Relaxed structures: Ge0.9375Sn0.0625/Ge on Si0.25Ge0.75(001)

Each layer is strained to the substrate's lattice, and an alloy is one quasirandom cell.

A superlattice of the two layers (Ge94Sn2), relaxed in r2SCAN:
96
Lattice="7.9139 0 0 0 7.9139 0 0 0 34.4625" pbc="T T T"
Ge 3.969 3.961 0.732
Ge 7.899 3.957 0.742
Ge 3.958 7.906 0.756
Ge 7.912 7.91 0.766
Ge 1.983 3.961 2.134
Ge 5.929 3.961 2.188
Ge 1.983 7.907 2.19
Ge 5.929 7.907 2.195
Ge 1.991 2.006 3.573
Ge 5.921 1.98 3.613
Ge 1.977 5.905 3.594
Ge 5.932 5.932 3.636
Ge 0.018 2 4.99
Ge 3.936 1.999 5.043
Ge 0.017 5.913 5.045
Ge 3.935 5.912 5.049
Ge 0.079 0.028 6.391
Ge 3.867 0 6.432
Ge -0.001 3.926 6.482
Ge 3.954 3.953 6.523
Ge 1.953 0.026 7.92
Sn 5.949 0.02 7.94
Ge 1.957 3.939 7.936
Ge 5.954 3.928 7.947
Ge 1.894 5.942 9.318
Ge 1.975 1.982 9.411
Ge 6.03 5.84 9.412
Ge 5.93 2.063 9.506
Ge 0.019 1.999 10.887
Ge 3.931 2.005 10.901
Ge 0.029 5.918 10.876
Sn 3.937 5.922 10.883
Ge 0.003 0.003 12.301
Ge 0.031 3.958 12.34
Ge 3.957 0.091 12.389
Ge 3.929 3.877 12.433
Ge 1.959 0.022 13.779
Ge 5.958 0.023 13.774
Ge 1.957 3.939 13.834
Ge 5.958 3.94 13.778
Ge 5.966 1.98 15.23
Ge 5.938 5.939 15.188
Ge 1.977 5.951 15.209
Ge 1.951 1.967 15.252
Ge 3.964 1.975 16.635
Ge 3.963 5.942 16.63
Ge 7.909 5.943 16.635
Ge 7.909 1.975 16.691
Ge 3.964 0 18.069
Ge 0 3.973 18.081
Ge 3.96 3.96 18.06
Ge 7.909 7.902 18.092
Ge 1.985 3.964 19.499
Ge 5.931 3.963 19.502
Ge 1.986 7.91 19.502
Ge 5.931 7.909 19.513
Ge 1.982 1.98 20.925
Ge 5.935 1.982 20.929
Ge 1.986 5.936 20.935
Ge 5.931 5.934 20.939
Ge 0.002 1.98 22.355
Ge 3.957 1.98 22.359
Ge 0.002 5.935 22.358
Ge 3.957 5.935 22.37
Ge 0.002 0.001 23.785
Ge 3.958 0.003 23.79
Ge 0.002 3.956 23.786
Ge 3.958 3.955 23.792
Ge 1.978 0.001 25.216
Ge 5.938 0.001 25.216
Ge 1.978 3.955 25.216
Ge 5.938 3.955 25.216
Ge 1.978 1.979 26.643
Ge 5.938 1.978 26.645
Ge 1.979 5.934 26.642
Ge 5.937 5.934 26.643
Ge 0.002 1.978 28.072
Ge 3.957 1.978 28.07
Ge 0.002 5.933 28.071
Ge 3.957 5.933 28.07
Ge 3.955 -0.001 29.497
Ge 0.001 3.956 29.501
Ge 3.957 3.955 29.501
Ge 0.003 7.913 29.496
Ge 1.978 -0.001 30.929
Ge 5.937 -0.001 30.919
Ge 1.978 3.954 30.933
Ge 5.937 3.954 30.929
Ge 5.937 5.94 32.348
Ge 1.977 1.975 32.363
Ge 5.936 1.971 32.353
Ge 1.976 5.936 32.358
Ge 3.962 1.971 33.785
Ge 7.908 1.971 33.79
Ge 3.962 5.94 33.776
Ge 7.908 5.94 33.785
